Relaxed point defects in ZnIn2SnAs4 (I-42m)

Each is one defect in a periodic cell, named by the atoms that it adds and removes. Nearby atoms may have rearranged, and its site needn't be the most stable one. Unless it was free, the lattice is the bulk crystal's, which may come from another functional.

One interstitial As atom (As25In12Sn6Zn6, charge +2, atomic moments summing to 0.6 μB), loosely relaxed in r2SCAN:
49
Lattice="2.9921 -8.9763 -6.0034 2.9921 8.9763 -6.0034 8.9763 -2.9921 6.0034" pbc="T T T"
In 6.27 -3.143 -9.153
In 5.998 2.984 -8.991
As 3.986 -1.987 -7.948
As 4.456 -4.485 -7.5
As 7.55 -1.558 -7.486
As 4.38 1.578 -7.469
Zn 8.931 -3.074 -6.099
Sn 5.894 -0.069 -6.066
Zn 3.027 -8.941 -5.99
Sn 6.059 -6.034 -5.964
Zn 2.895 -3.142 -5.802
As 10.227 -1.477 -4.731
As 7.497 1.52 -4.67
As 4.529 4.28 -4.718
As 4.428 -7.534 -4.558
As 7.567 -4.422 -4.57
As 13.471 -4.466 -4.52
As 4.39 -1.608 -4.536
In 11.798 -2.7 -3.151
In 8.967 -6.047 -3.071
In 6.01 -8.971 -3.031
In 6.003 -3.016 -3.006
In 2.958 -0.023 -2.978
In 8.899 0.052 -3.03
In 6.023 2.908 -3.026
In 11.915 3.023 -2.991
In 8.966 5.96 -3.02
As 7.404 -7.391 -1.465
As 4.563 -4.554 -1.457
As 10.489 -4.547 -1.487
As 7.405 -1.432 -1.456
As 10.498 1.434 -1.459
As 7.41 4.509 -1.47
As 10.511 -10.573 -1.418
As 1.396 -1.453 -1.41
As 4.561 1.389 -1.446
Sn 8.935 -8.974 -0.07
Zn 11.889 -0.015 -0.057
Zn 5.966 -5.988 -0.021
Sn 3.025 -2.99 -0.047
Sn 8.943 -2.925 0.048
Zn 5.96 -0.053 -0.024
Sn 8.924 2.946 -0.009
As 7.397 -4.562 1.405
As 4.548 -1.454 1.43
As 7.382 1.372 1.4
As 10.424 -7.507 1.509
As 10.551 -1.42 1.458
In 8.911 -0.045 2.972

One interstitial As atom (As25In12Sn6Zn6, charge -2, atomic moments summing to 0.6 μB), loosely relaxed in r2SCAN:
49
Lattice="2.9921 -8.9763 -6.0034 2.9921 8.9763 -6.0034 8.9763 -2.9921 6.0034" pbc="T T T"
In 6.118 -2.9 -8.829
As 4.545 -4.424 -7.312
As 7.722 -1.504 -7.315
As 4.495 1.66 -7.315
Zn 9.08 -3.076 -5.999
Zn 3.038 -2.993 -5.965
Sn 6.047 0.017 -5.973
Zn 8.959 2.955 -5.957
Sn 6.043 -6.006 -5.9
Sn 5.934 5.958 -5.944
As 10.543 -1.681 -4.597
As 4.245 4.462 -4.607
As 4.477 -7.603 -4.511
As 7.645 -4.446 -4.526
As 4.466 -1.548 -4.537
As 7.538 1.563 -4.496
As 13.723 -4.286 -4.317
As 11.962 -6.028 -4.15
In 9.097 -0.102 -3.142
In 5.878 3.109 -3.116
In 6.153 -8.944 -2.959
In 3.044 -5.989 -2.993
In 9.215 -5.93 -3.037
In 6.009 -3.046 -2.993
In 2.956 0.002 -3.012
In 12.095 -2.913 -2.855
As 10.521 1.378 -1.553
As 7.388 4.569 -1.578
As 7.512 -1.491 -1.538
As 4.502 1.504 -1.522
As 10.652 -10.518 -1.394
As 4.552 -4.557 -1.395
As 1.426 -1.461 -1.448
As 7.497 -7.333 -1.349
As 10.583 -4.471 -1.308
Sn 8.265 2.299 -0.466
Zn 6.187 0.186 -0.352
Sn 9.028 -8.998 -0.004
Zn 0.031 -0.021 0.002
Zn 11.861 0.012 -0.024
Sn 8.962 -2.979 0.066
As 4.593 -1.387 1.302
As 10.567 -7.425 1.456
As 7.37 -4.529 1.463
As 10.504 -1.392 1.457
As 6.703 0.697 1.931
In 8.96 -5.976 2.972
In 6.011 -2.875 3.004
In 9.055 0.201 2.964

One interstitial Sn atom (As24In12Sn7Zn6, charge +4), loosely relaxed in r2SCAN:
49
Lattice="2.9921 -8.9763 -6.0034 2.9921 8.9763 -6.0034 8.9763 -2.9921 6.0034" pbc="T T T"
In 6.009 -2.954 -9.009
In 8.95 -0.035 -9.023
As 4.417 1.6 -7.469
As 4.539 -4.419 -7.413
As 7.511 -1.526 -7.425
Zn 3.008 -8.903 -5.981
Sn 6.022 -6.013 -5.971
Zn 3.017 -3.09 -6.03
Zn 8.943 -2.916 -6.026
Sn 5.951 0.043 -6.05
Zn 8.973 2.937 -6.039
Zn 3.121 3.031 -6.006
Sn 6.002 5.969 -5.998
As 4.33 -1.494 -4.662
As 4.454 -7.54 -4.561
As 7.557 -4.387 -4.598
As 10.448 -1.597 -4.604
As 7.476 1.603 -4.612
As 13.591 -4.327 -4.516
As 4.428 4.46 -4.544
In 5.783 -3.075 -3.198
In 8.965 0.004 -3.241
In 3.05 -5.996 -2.986
In 11.98 -2.956 -2.989
In 5.981 3.02 -3.017
In 8.778 -5.892 -2.865
In 3.109 -0.13 -2.806
As 10.63 -4.666 -1.503
As 7.46 -1.584 -1.468
As 7.333 4.65 -1.477
As 10.503 -10.577 -1.415
As 7.377 -7.493 -1.421
As 4.582 -4.541 -1.412
As 1.388 -1.455 -1.366
As 4.616 1.455 -1.415
As 10.47 1.561 -1.44
Sn 8.988 -8.984 -0.006
Sn 8.995 -3.291 -0.009
Zn 5.891 -0.041 0.026
Sn 8.955 -0.007 -0.011
Sn 8.967 3.299 0.006
As 10.599 -7.484 1.409
As 10.508 -1.53 1.421
As 7.347 -4.666 1.482
As 4.546 -1.457 1.457
As 7.47 1.544 1.469
In 9.159 -5.927 2.859
In 5.986 -2.992 2.989
In 8.988 0.015 3.224

One interstitial Sn atom (As24In12Sn7Zn6, charge +2), loosely relaxed in r2SCAN:
49
Lattice="2.9921 -8.9763 -6.0034 2.9921 8.9763 -6.0034 8.9763 -2.9921 6.0034" pbc="T T T"
In 6.142 -2.82 -8.806
As 4.526 1.468 -7.565
As 4.431 -4.477 -7.455
As 7.669 -1.41 -7.331
Zn 3.134 2.834 -6.211
Sn 5.998 -6.024 -6.018
Sn 5.993 0.032 -5.961
Sn 11.913 0.019 -5.961
Zn 3.011 8.904 -5.956
Zn 8.937 -2.969 -5.923
As 4.409 -7.551 -4.588
As 7.548 -4.474 -4.572
As 13.486 -4.494 -4.593
As 4.437 -1.599 -4.61
As 7.547 1.598 -4.558
As 4.421 4.484 -4.612
As 10.394 -1.557 -4.53
In 6.029 -8.895 -3.033
In 9.009 -6.011 -3.013
In 3.03 -5.946 -3.048
In 5.982 -3.033 -3.036
In 11.944 -3.035 -3.03
In 3.039 -0.067 -3.009
In 8.901 -0.043 -3.012
In 5.899 2.945 -3.05
As 7.191 4.688 -1.577
As 7.375 -1.471 -1.451
As 1.423 -1.424 -1.452
As 10.448 1.477 -1.507
As 7.435 -7.386 -1.429
As 4.552 -4.553 -1.441
As 10.538 -4.565 -1.447
As 4.55 1.396 -1.447
As 10.365 -10.708 -1.275
Sn 8.742 3.15 -0.219
Sn 8.931 -3.037 -0.055
Sn 3.026 -2.944 -0.057
Zn 5.981 -5.973 -0.021
Zn 11.959 -5.999 -0.037
Zn 6 -0.015 -0.029
As 10.535 -7.414 1.42
As 7.398 -4.566 1.428
As 10.519 -1.518 1.425
As 4.545 -1.385 1.41
As 7.451 1.37 1.43
Sn 10.513 1.397 1.434
In 5.927 -2.999 2.922
In 8.998 -5.963 2.976
In 8.818 -0.28 3.206

One interstitial Sn atom (As24In12Sn7Zn6, charge +3, atomic moments summing to 0.6 μB), relaxed in r2SCAN:
49
Lattice="2.9921 -8.9763 -6.0034 2.9921 8.9763 -6.0034 8.9763 -2.9921 6.0034" pbc="T T T"
In 5.994 -2.965 -9.006
In 8.958 -0.027 -9.025
In 6.006 2.966 -8.996
As 4.406 1.577 -7.453
As 4.508 -4.414 -7.407
As 7.515 -1.531 -7.436
Zn 3.02 -8.927 -5.986
Sn 6.016 -6.003 -5.98
Zn 3.019 -3.058 -6.012
Zn 8.947 -2.923 -6.028
Sn 5.955 0.022 -6.037
Zn 8.968 2.946 -6.043
Zn 3.097 3.025 -6.001
Sn 5.995 5.963 -5.999
As 4.449 -7.539 -4.564
As 7.567 -4.401 -4.595
As 10.438 -1.586 -4.603
As 4.378 -1.53 -4.619
As 7.483 1.599 -4.614
As 13.579 -4.339 -4.524
As 4.423 4.452 -4.544
In 8.962 0.012 -3.212
In 5.836 -3.097 -3.147
In 11.964 -2.965 -2.993
In 5.982 3.014 -3.015
In 8.824 -5.899 -2.884
In 3.108 -0.109 -2.847
As 10.612 -4.634 -1.47
As 7.419 -1.564 -1.506
As 10.519 1.566 -1.485
As 7.348 4.641 -1.477
As 10.512 -10.577 -1.411
As 7.383 -7.476 -1.426
As 4.551 -4.567 -1.422
As 1.42 -1.446 -1.382
As 4.604 1.461 -1.419
Sn 8.986 -8.979 -0.009
Sn 8.987 -3.235 -0.005
Zn 5.899 -0.036 0.008
Sn 8.97 -0.004 -0.003
Sn 8.968 3.255 -0.001
As 10.587 -7.466 1.411
As 4.544 -1.454 1.444
As 7.354 -4.64 1.457
As 10.553 -1.539 1.482
As 7.417 1.546 1.486
In 9.131 -5.914 2.878
In 5.989 -2.986 2.983
In 8.989 0.008 3.197

One interstitial Sn atom (As24In12Sn7Zn6, charge +1, atomic moments summing to 0.6 μB), loosely relaxed in r2SCAN:
49
Lattice="2.9921 -8.9763 -6.0034 2.9921 8.9763 -6.0034 8.9763 -2.9921 6.0034" pbc="T T T"
In 6.148 -2.828 -8.811
As 4.436 -4.479 -7.45
As 4.513 1.486 -7.544
As 7.672 -1.409 -7.329
Sn 6 -6.028 -6.017
Sn 5.991 0.035 -5.969
Sn 11.923 -0.003 -5.953
Zn 8.958 2.992 -6.013
Zn 8.923 -2.963 -5.921
Zn 3.033 8.882 -5.924
As 4.427 -7.551 -4.566
As 7.559 -4.484 -4.566
As 13.492 -4.515 -4.588
As 4.441 -1.6 -4.606
As 4.383 4.482 -4.629
As 10.392 -1.571 -4.522
As 7.536 1.598 -4.544
In 5.879 2.983 -3.067
In 6.048 -8.908 -3.025
In 9.012 -6.04 -3.012
In 3.03 -5.946 -3.036
In 5.994 -3.032 -3.039
In 11.968 -3.044 -3.033
In 3.029 -0.072 -3.014
In 8.929 -0.026 -3.006
As 7.132 4.794 -1.654
As 10.543 -4.576 -1.455
As 7.395 -1.47 -1.457
As 4.556 1.404 -1.464
As 10.486 1.474 -1.506
As 7.436 -7.393 -1.406
As 4.563 -4.548 -1.438
As 1.441 -1.433 -1.437
As 10.387 -10.741 -1.242
Sn 8.67 3.175 -0.284
Zn 12.05 -0.164 -0.208
Sn 8.936 -3.054 -0.052
Zn 6.012 -0.003 -0.058
Zn 11.969 -6.005 -0.047
Sn 3.037 -2.95 -0.021
As 10.551 -7.417 1.411
As 7.399 -4.573 1.434
As 10.505 -1.531 1.432
As 4.58 -1.344 1.39
Sn 10.463 1.433 1.417
As 7.448 1.33 1.458
In 5.937 -2.968 2.907
In 9.015 -5.971 2.976
In 8.797 -0.288 3.212

One interstitial In atom (As24In13Sn6Zn6, charge +3), relaxed in r2SCAN:
49
Lattice="2.9921 -8.9763 -6.0034 2.9921 8.9763 -6.0034 8.9763 -2.9921 6.0034" pbc="T T T"
In 6 -2.968 -9.009
In 8.96 -0.027 -9.028
In 6.016 2.975 -8.986
As 4.407 1.586 -7.45
As 4.51 -4.417 -7.412
As 7.516 -1.53 -7.436
Zn 3.01 -8.92 -5.988
Sn 6.011 -6.009 -5.982
Zn 3.017 -3.062 -6.014
Zn 8.948 -2.924 -6.027
Sn 5.957 0.027 -6.038
Zn 8.971 2.946 -6.032
Zn 3.07 3.02 -6.003
Sn 5.996 5.97 -6.003
As 4.444 -7.539 -4.561
As 7.569 -4.41 -4.601
As 10.434 -1.586 -4.595
As 4.372 -1.525 -4.627
As 7.486 1.593 -4.605
As 4.421 4.449 -4.556
As 13.58 -4.344 -4.526
In 5.847 -3.082 -3.156
In 8.964 0.008 -3.191
In 11.974 -2.964 -2.994
In 5.977 3.016 -3.02
In 8.834 -5.915 -2.89
In 3.096 -0.102 -2.852
As 10.612 -4.635 -1.474
As 7.434 -1.562 -1.48
As 10.501 1.556 -1.465
As 7.346 4.636 -1.476
As 10.508 -10.57 -1.416
As 7.384 -7.477 -1.424
As 4.568 -4.553 -1.419
As 1.406 -1.446 -1.386
As 4.6 1.457 -1.423
Sn 8.982 -8.984 -0.005
Sn 8.987 -3.23 -0.004
Zn 5.923 -0.02 0.01
In 8.972 -0.006 -0.008
Sn 8.967 3.249 -0.002
As 10.586 -7.472 1.414
As 4.551 -1.445 1.437
As 7.358 -4.638 1.467
As 10.528 -1.53 1.469
As 7.444 1.534 1.472
In 9.125 -5.93 2.883
In 5.981 -2.984 2.984
In 8.988 0.007 3.185

One interstitial In atom (As24In13Sn6Zn6, charge +2, atomic moments summing to 0.6 μB), relaxed in r2SCAN:
49
Lattice="2.9921 -8.9763 -6.0034 2.9921 8.9763 -6.0034 8.9763 -2.9921 6.0034" pbc="T T T"
In 5.988 -2.975 -9.006
In 8.967 -0.019 -9.025
In 5.986 2.965 -8.994
As 4.49 -4.417 -7.409
As 7.519 -1.535 -7.442
As 4.398 1.565 -7.444
Zn 3.023 -8.935 -5.993
Sn 6.017 -6.001 -5.99
Zn 3.013 -3.046 -6.013
Zn 8.953 -2.933 -6.027
Sn 5.956 0.011 -6.027
Zn 3.053 3.01 -5.998
Zn 8.959 2.957 -6.035
Sn 5.989 5.963 -5.997
As 4.444 -7.535 -4.564
As 7.572 -4.412 -4.593
As 4.399 -1.556 -4.606
As 10.429 -1.576 -4.597
As 7.487 1.593 -4.607
As 4.412 4.439 -4.552
As 13.573 -4.351 -4.535
In 8.959 0.016 -3.171
In 5.876 -3.098 -3.12
In 11.958 -2.976 -2.998
In 5.975 3.012 -3.013
In 8.858 -5.915 -2.903
In 3.108 -0.098 -2.881
As 10.596 -4.614 -1.453
As 7.395 -1.54 -1.514
As 10.543 1.56 -1.502
As 7.361 4.628 -1.474
As 10.517 -10.567 -1.415
As 7.384 -7.459 -1.422
As 4.539 -4.573 -1.428
As 1.44 -1.435 -1.393
As 4.602 1.454 -1.419
Sn 8.983 -8.975 -0.009
Sn 8.979 -3.185 -0.006
Zn 5.933 -0.022 0.002
In 8.986 -0.007 -0.002
Sn 8.97 3.207 -0.005
As 10.576 -7.452 1.414
As 7.363 -4.62 1.446
As 4.549 -1.444 1.434
As 10.568 -1.536 1.512
As 7.406 1.536 1.495
In 9.107 -5.908 2.898
In 5.988 -2.983 2.981
In 8.993 0.004 3.157

Zn in place of one As atom (As23In12Sn6Zn7, charge +1), loosely relaxed in r2SCAN:
48
Lattice="2.9921 -8.9763 -6.0034 2.9921 8.9763 -6.0034 8.9763 -2.9921 6.0034" pbc="T T T"
In 6.024 -2.965 -9.044
In 8.871 -0.027 -8.816
In 5.958 2.889 -8.814
As 4.443 -4.353 -7.525
As 7.502 -1.631 -7.333
As 4.361 1.489 -7.34
Sn 5.932 -6.009 -6.151
Zn 9 -3.046 -5.955
Sn 5.969 -0.032 -5.93
Sn 11.965 -0.004 -5.942
Zn 4.465 -7.543 -4.661
As 7.492 -4.482 -4.622
As 13.514 -4.41 -4.55
As 4.395 -1.6 -4.552
As 7.584 1.556 -4.591
As 4.45 4.445 -4.587
As 10.395 -1.575 -4.536
In 8.948 -5.989 -3.052
In 6.06 3.033 -3.062
In 6.004 -3.02 -3.041
In 11.932 -3.014 -2.968
In 8.963 -0.001 -2.985
In 3.053 0.063 -3.037
As 4.623 1.498 -1.521
As 10.565 -10.445 -1.433
As 7.445 -7.414 -1.417
As 10.495 -4.596 -1.429
As 4.584 -4.548 -1.422
As 1.514 -1.388 -1.446
As 7.388 -1.442 -1.437
As 10.557 1.448 -1.448
As 7.44 4.592 -1.447
Zn 11.749 5.775 -0.22
Zn 5.972 0.052 -0.059
Zn 6.028 -5.972 0.006
Zn 11.985 -6.002 -0.04
Sn 3.017 -2.97 0.019
Sn 8.975 -2.983 -0.016
Zn 11.944 0.041 0.029
Sn 8.981 3 -0.035
As 10.527 -1.426 1.427
As 4.493 -1.303 1.437
As 7.413 1.447 1.396
As 10.645 -7.486 1.471
As 7.43 -4.525 1.455
In 9.027 -5.979 3.007
In 5.984 -2.92 3.005
In 9.007 0.066 2.954

Zn in place of one As atom (As23In12Sn6Zn7, charge -1), loosely relaxed in r2SCAN:
48
Lattice="2.9921 -8.9763 -6.0034 2.9921 8.9763 -6.0034 8.9763 -2.9921 6.0034" pbc="T T T"
In 5.984 -2.95 -9.059
In 8.713 0.276 -8.831
In 6.289 2.741 -8.814
As 4.468 -4.382 -7.501
As 7.515 -1.57 -7.398
As 4.432 1.513 -7.401
Sn 5.944 -5.965 -5.977
Zn 3.033 -3.051 -6.004
Zn 9.028 -2.975 -6.008
Sn 5.95 -0.054 -5.942
Zn 4.309 -7.661 -4.896
As 7.582 -4.381 -4.601
As 13.479 -4.444 -4.631
As 10.439 -1.548 -4.569
As 7.557 1.557 -4.596
As 4.422 4.45 -4.608
As 4.397 -1.594 -4.508
In 5.985 3.002 -3.054
In 8.975 -5.958 -3.024
In 6.028 -3.008 -2.998
In 11.977 -3.016 -3.002
In 2.993 0.036 -2.979
In 8.962 -0.01 -3.01
As 10.519 -10.556 -1.51
As 1.395 -1.457 -1.507
As 10.533 1.432 -1.47
As 4.557 1.498 -1.465
As 7.407 4.557 -1.475
As 7.489 -7.378 -1.364
As 10.551 -4.574 -1.402
As 7.398 -1.418 -1.404
As 4.613 -4.491 -1.337
Zn 11.863 5.884 -0.108
Sn 9.062 -8.998 0.008
Sn 8.981 -2.989 0
Sn 2.965 -2.915 -0.006
Zn 5.899 0.021 -0.016
Zn 11.959 0.021 -0.023
Sn 8.936 2.964 -0.027
Zn 6.065 -5.937 0.05
As 10.545 -1.419 1.421
As 7.374 1.406 1.416
As 10.764 -7.62 1.503
As 7.453 -4.524 1.497
As 4.351 -1.239 1.49
In 9.083 -6.093 2.943
In 5.887 -2.898 2.95
In 8.988 0.028 2.988

Zn in place of one As atom (As23In12Sn6Zn7, charge -3), relaxed in r2SCAN:
48
Lattice="2.9921 -8.9763 -6.0034 2.9921 8.9763 -6.0034 8.9763 -2.9921 6.0034" pbc="T T T"
In 5.999 -2.946 -8.988
As 4.473 -4.399 -7.445
As 7.596 -1.549 -7.415
As 4.425 1.593 -7.392
Zn 3.011 -3 -6.014
Zn 9.013 -2.975 -5.985
Sn 5.996 -0.009 -6.014
Zn 2.983 3.001 -5.973
Sn 5.877 -6.082 -5.876
Zn 4.313 -7.644 -4.628
As 7.573 -4.416 -4.615
As 13.519 -4.419 -4.593
As 10.466 -1.526 -4.577
As 7.57 1.573 -4.592
As 4.437 4.467 -4.573
As 4.439 -1.558 -4.548
In 5.87 -8.885 -3.142
In 3.066 -6.103 -3.127
In 8.917 -5.984 -2.993
In 6.001 -3.058 -3.008
In 12.003 -2.965 -2.982
In 3.015 0.016 -2.967
In 8.989 -0.002 -3.016
In 5.989 2.993 -3.024
As 7.389 -7.474 -1.459
As 4.499 -4.581 -1.461
As 10.537 -10.554 -1.43
As 10.541 -4.552 -1.445
As 1.408 -1.425 -1.444
As 7.418 -1.441 -1.446
As 10.526 1.449 -1.423
As 4.569 1.48 -1.435
As 7.434 4.548 -1.439
Zn 6.005 -5.968 -0.076
Sn 9.034 -8.905 -0.01
Sn 3.035 -2.951 -0.022
Sn 8.985 -2.992 -0.003
Zn 5.946 -0.022 -0.02
Sn 8.938 2.968 0.049
Zn 11.955 5.977 -0.008
As 7.404 -4.559 1.411
As 10.555 -7.374 1.479
As 4.567 -1.439 1.474
As 10.524 -1.425 1.465
As 7.369 1.391 1.456
In 8.982 -5.969 2.983
In 6 -2.98 2.986
In 8.979 0.024 3.051

Zn in place of one As atom (As23In12Sn6Zn7, charge +2, atomic moments summing to 0.6 μB), loosely relaxed in r2SCAN:
48
Lattice="2.9921 -8.9763 -6.0034 2.9921 8.9763 -6.0034 8.9763 -2.9921 6.0034" pbc="T T T"
In 6.009 -3.001 -9.043
In 9.022 -0.133 -8.829
In 5.874 3.033 -8.839
As 4.43 -4.382 -7.463
As 7.491 -1.617 -7.372
As 4.382 1.495 -7.398
Sn 6.022 -5.935 -6.091
Zn 3.023 -2.962 -6.027
Zn 9.009 -3.021 -5.985
Sn 5.976 -0.007 -5.951
Sn 11.956 -0.013 -5.963
Zn 8.98 2.988 -5.996
Sn 5.985 5.986 -5.994
Zn 4.381 -7.601 -4.69
As 7.538 -4.43 -4.563
As 10.387 -1.563 -4.55
As 7.558 1.562 -4.575
As 4.433 4.421 -4.591
As 13.493 -4.447 -4.538
As 4.413 -1.566 -4.548
In 8.984 -5.984 -3.021
In 6.004 -2.975 -3.016
In 11.922 -3.011 -2.994
In 8.967 0.008 -2.996
In 3.037 0.058 -3.023
In 6.024 3.029 -3.037
As 10.552 1.447 -1.456
As 4.602 1.468 -1.462
As 10.561 -10.47 -1.433
As 7.437 -7.405 -1.424
As 10.516 -4.57 -1.418
As 4.584 -4.536 -1.432
As 1.492 -1.396 -1.444
As 7.415 -1.427 -1.43
As 7.432 4.575 -1.442
Zn 11.733 5.752 -0.192
Sn 8.985 -2.974 -0.008
Zn 6.016 0.043 -0.039
Zn 11.95 0.028 -0.008
Sn 8.967 2.976 -0.036
As 10.595 -7.432 1.417
As 7.422 -4.534 1.421
As 4.539 -1.363 1.394
As 10.55 -1.421 1.424
As 7.422 1.437 1.426
In 8.992 -5.966 2.997
In 5.994 -2.964 3.002
In 9.017 0.041 2.966

Zn in place of one As atom (As23In12Sn6Zn7, charge -2, atomic moments summing to 0.6 μB), relaxed in r2SCAN:
48
Lattice="2.9921 -8.9763 -6.0034 2.9921 8.9763 -6.0034 8.9763 -2.9921 6.0034" pbc="T T T"
In 5.991 -2.944 -9.022
In 8.8 0.192 -8.987
In 6.153 2.806 -8.977
As 4.474 -4.388 -7.463
As 7.56 -1.556 -7.409
As 4.422 1.549 -7.392
Zn 3.018 -3.016 -6.004
Zn 9.021 -2.98 -6.003
Sn 5.975 -0.032 -5.979
Sn 5.921 -6.033 -5.932
Zn 4.316 -7.648 -4.751
As 7.578 -4.399 -4.611
As 13.499 -4.434 -4.618
As 10.452 -1.539 -4.576
As 7.566 1.562 -4.594
As 4.427 4.457 -4.588
As 4.423 -1.572 -4.524
In 8.951 -5.966 -3.01
In 6.015 -3.037 -3
In 11.993 -2.992 -2.997
In 3.004 0.023 -2.966
In 8.979 -0.007 -3.014
In 5.993 2.998 -3.041
As 10.519 -10.554 -1.475
As 1.392 -1.437 -1.468
As 4.575 1.484 -1.453
As 7.427 4.551 -1.459
As 7.445 -7.419 -1.409
As 10.548 -4.558 -1.426
As 4.548 -4.542 -1.404
As 7.412 -1.433 -1.426
As 10.531 1.441 -1.446
Sn 9.046 -8.95 -0.003
Zn 6.033 -5.952 -0.016
Sn 8.986 -2.989 0
Sn 2.992 -2.938 -0.017
Zn 5.926 -0.012 -0.013
Zn 11.957 0.014 0.007
Sn 8.935 2.96 0.012
Zn 11.902 5.95 -0.048
As 7.427 -4.542 1.447
As 7.372 1.395 1.441
As 10.645 -7.486 1.487
As 4.459 -1.354 1.475
As 10.535 -1.422 1.45
In 9.028 -6.025 2.96
In 5.943 -2.941 2.957
In 8.986 0.029 3.028

In in place of one As atom (As23In13Sn6Zn6, charge -2), loosely relaxed in r2SCAN:
48
Lattice="2.9921 -8.9763 -6.0034 2.9921 8.9763 -6.0034 8.9763 -2.9921 6.0034" pbc="T T T"
In 6.004 -2.937 -9.017
In 5.98 3 -8.984
As 4.469 -4.377 -7.469
As 7.584 -1.583 -7.389
As 4.394 1.584 -7.368
Sn 5.959 -5.997 -5.966
Zn 3.022 -2.983 -6.017
Zn 9.026 -2.986 -5.975
Sn 5.999 -0.003 -6.011
In 4.279 -7.684 -4.596
As 7.588 -4.405 -4.589
As 13.494 -4.439 -4.613
As 4.441 -1.551 -4.554
As 10.462 -1.531 -4.571
As 7.574 1.566 -4.591
As 4.429 4.457 -4.578
In 5.999 -8.967 -2.994
In 8.943 -5.987 -2.994
In 5.998 -3.033 -3.01
In 12.005 -2.97 -2.992
In 3.013 0.022 -2.986
In 8.987 -0.004 -3.014
In 6.001 2.999 -3.038
As 10.501 -10.543 -1.475
As 1.418 -1.459 -1.491
As 4.584 1.477 -1.459
As 7.441 -7.446 -1.407
As 4.527 -4.531 -1.41
As 10.548 -4.547 -1.447
As 7.419 -1.436 -1.446
As 10.522 1.444 -1.431
As 7.426 4.545 -1.441
Zn 11.86 5.881 -0.144
Sn 9.044 -8.932 0.014
Zn 6.004 -5.973 -0.046
Sn 8.986 -2.99 -0.01
Sn 3.008 -2.942 0
Zn 5.956 -0.012 -0.025
Zn 11.934 0.013 0.036
Sn 8.926 2.953 0.029
As 7.413 -4.553 1.408
As 10.556 -7.363 1.462
As 4.577 -1.442 1.458
As 10.516 -1.425 1.463
As 7.369 1.39 1.452
In 8.961 -5.989 2.964
In 5.982 -3.003 2.967
In 8.979 0.025 3.039

In in place of one As atom (As23In13Sn6Zn6, charge -1, atomic moments summing to 0.6 μB), relaxed in r2SCAN:
48
Lattice="2.9921 -8.9763 -6.0034 2.9921 8.9763 -6.0034 8.9763 -2.9921 6.0034" pbc="T T T"
In 5.991 -2.943 -9.047
In 8.959 0.071 -8.861
In 6.028 2.974 -8.843
As 4.475 -4.38 -7.483
As 7.545 -1.589 -7.389
As 4.388 1.543 -7.367
Sn 5.992 -5.967 -5.996
Zn 3.036 -3.002 -6.024
Zn 9.029 -2.987 -5.992
Sn 5.984 -0.021 -5.979
In 4.272 -7.691 -4.677
As 13.478 -4.45 -4.632
As 7.594 -4.393 -4.588
As 10.447 -1.54 -4.572
As 7.569 1.562 -4.59
As 4.424 4.447 -4.589
As 4.425 -1.568 -4.541
In 8.971 -5.973 -3.01
In 6.015 -3.011 -3.014
In 11.991 -2.993 -3.01
In 3.01 0.029 -2.989
In 8.979 -0.007 -3.011
In 5.998 3 -3.046
As 10.486 -10.538 -1.514
As 1.416 -1.462 -1.51
As 4.587 1.476 -1.467
As 7.417 4.55 -1.459
As 7.484 -7.394 -1.366
As 10.555 -4.556 -1.433
As 4.578 -4.496 -1.368
As 7.416 -1.43 -1.431
As 10.527 1.438 -1.449
Zn 11.813 5.861 -0.183
Sn 9.046 -8.97 0.016
Zn 6.021 -5.961 0.008
Sn 8.991 -2.987 -0.013
Sn 2.976 -2.936 0.002
Zn 5.95 -0.002 -0.021
Zn 11.931 0.021 0.024
Sn 8.922 2.951 -0.004
As 7.434 -4.538 1.437
As 7.377 1.395 1.439
As 10.631 -7.453 1.463
As 4.491 -1.368 1.456
As 10.525 -1.426 1.45
In 5.937 -2.974 2.946
In 9.001 -6.029 2.952
In 8.988 0.028 3.015

In in place of one Zn atom (As24In13Sn6Zn5, charge +1), relaxed in r2SCAN:
48
Lattice="2.9921 -8.9763 -6.0034 2.9921 8.9763 -6.0034 8.9763 -2.9921 6.0034" pbc="T T T"
In 6.015 -3.025 -8.974
In 9.013 -0.032 -8.968
In 5.952 3.03 -8.967
As 4.421 -4.426 -7.423
As 7.547 -1.562 -7.426
As 4.426 1.556 -7.429
In 2.991 -8.971 -6.001
Sn 6.023 -5.952 -6.019
Zn 2.995 -2.973 -6.009
Zn 8.983 -2.988 -6.001
Sn 5.992 0.002 -6.004
Sn 11.946 0.032 -5.985
Zn 8.964 2.983 -6.014
Sn 6.003 5.958 -5.985
As 7.559 -4.407 -4.561
As 4.433 -1.559 -4.579
As 10.404 -1.554 -4.573
As 7.546 1.561 -4.569
As 4.416 4.412 -4.574
As 4.509 -7.458 -4.476
As 13.438 -4.512 -4.484
In 8.977 -5.98 -3.004
In 5.985 -2.986 -3.007
In 11.93 -2.963 -2.97
In 3.026 0.03 -3.036
In 8.964 -0.005 -3.005
In 5.983 2.985 -3.013
In 11.925 2.959 -3.042
In 8.939 5.947 -3.039
As 10.452 -10.455 -1.526
As 1.504 -1.515 -1.526
As 7.417 -7.404 -1.43
As 10.523 -4.551 -1.424
As 4.56 -4.546 -1.429
As 7.412 -1.436 -1.435
As 4.559 1.432 -1.428
As 10.531 1.42 -1.436
As 7.4 4.552 -1.438
Sn 8.965 -2.992 -0.004
Zn 5.991 -0.007 -0.011
Zn 11.966 -0.007 -0.007
Sn 8.94 2.963 -0.038
As 10.545 -7.408 1.425
As 7.402 -4.559 1.416
As 4.548 -1.428 1.424
As 10.533 -1.434 1.424
As 7.399 1.43 1.427
In 9.009 0.036 2.962
